Relaxed surfaces of ScTi2N3 (P-3m1)

Miller indices refer to the conventional cell with roughly a = 3.0 Å, c = 7.5 Å. A slab's termination, or an adsorbate's site, needn't be the most stable one. Unless it was free, the lattice is the bulk crystal's, which may come from another functional.

A (10-12) slab (15 N, 5 Sc and 10 Ti atoms), relaxed in r2SCAN:
30
Lattice="3.05 0 0 0 9.1425 0 0 0 23.6186" pbc="T T F"
N 1.525 1.52 7.485
N 1.525 4.472 7.453
Sc 0 6.111 7.473
N 1.525 7.698 7.5
Ti 0 2.982 7.626
Ti 0 0.044 7.675
N 0 2.987 9.593
N 0 6.169 9.643
Ti 1.525 1.45 9.655
Sc 1.525 4.611 9.67
Ti 1.525 7.662 9.677
N 0 9.133 9.661
Ti 0 9.093 11.738
N 1.525 1.447 11.784
Sc 0 3.037 11.809
N 1.525 4.628 11.834
N 1.525 7.609 11.809
Ti 0 6.125 11.881
Sc 1.525 1.464 13.949
Ti 1.525 7.555 13.942
N 0 3.088 14.025
Ti 1.525 4.625 13.963
N 0 6.085 13.958
N 0 9.049 13.975
Ti 0 6.031 15.943
Ti 0 3.093 15.993
N 1.525 4.555 16.134
N 1.525 7.519 16.118
Sc 0 9.107 16.146
N 1.525 1.603 16.166
